Relaxed point defects in Ba3Pt7Au8 (Cmmm)

Each is one defect in a periodic cell, named by the atoms that it adds and removes. Nearby atoms may have rearranged, and its site needn't be the most stable one. Unless it was free, the lattice is the bulk crystal's, which may come from another functional.

One Pt vacancy (Au24Ba9Pt20), relaxed in r2SCAN:
53
Lattice="-8.442 -4.9415 0 8.442 -4.9415 0 0 0 13.4113" pbc="T T T"
Pt -1.384 -7.424 0.006
Pt 4.198 -7.401 0.006
Pt 0.019 -4.954 0.005
Pt -5.647 -4.929 0.005
Pt 1.407 -2.471 -0.001
Pt 1.407 -7.412 0.065
Ba 0.006 -9.876 2.142
Ba -2.814 -4.942 2.104
Ba 2.808 -4.949 2.142
Au -2.814 -8.198 2.218
Au -0.002 -3.254 2.225
Au -2.814 -1.685 2.218
Au 2.816 -1.688 2.225
Au 2.83 -8.2 2.298
Au -0.016 -6.624 2.298
Pt -1.48 -7.331 4.458
Au -5.554 -4.948 4.48
Au -0.074 -4.935 4.48
Au 5.628 -4.942 4.48
Pt -4.148 -2.552 4.458
Pt 4.179 -2.551 4.459
Pt 1.407 -2.471 4.46
Pt -1.365 -2.391 4.459
Au 2.808 -8.141 6.621
Au 0.005 -6.684 6.621
Ba 0.006 -9.878 6.708
Au -2.81 -8.147 6.713
Ba 2.808 -4.947 6.708
Au -0.003 -3.197 6.708
Au -2.818 -1.737 6.713
Au 2.817 -1.744 6.708
Ba -2.814 -4.942 6.75
Pt -1.38 -7.431 8.942
Pt 1.407 -7.412 8.883
Pt 4.194 -7.393 8.942
Au 0.018 -4.956 8.922
Au -5.646 -4.927 8.922
Au 5.628 -4.942 8.938
Pt -4.22 -7.405 8.958
Pt -1.408 -2.478 8.958
Pt 1.407 -2.471 8.955
Au -2.793 -8.176 11.182
Au 2.781 -8.175 11.183
Au 0.033 -6.649 11.183
Au 0.005 -3.274 11.184
Au -2.835 -1.707 11.182
Au 2.809 -1.668 11.184
Ba -2.814 -4.942 11.266
Ba 2.828 -4.923 11.271
Ba -0.014 -0.019 11.271
Pt -4.221 -7.41 13.403
Pt 5.628 -4.942 13.402
Pt -1.407 -2.473 13.403
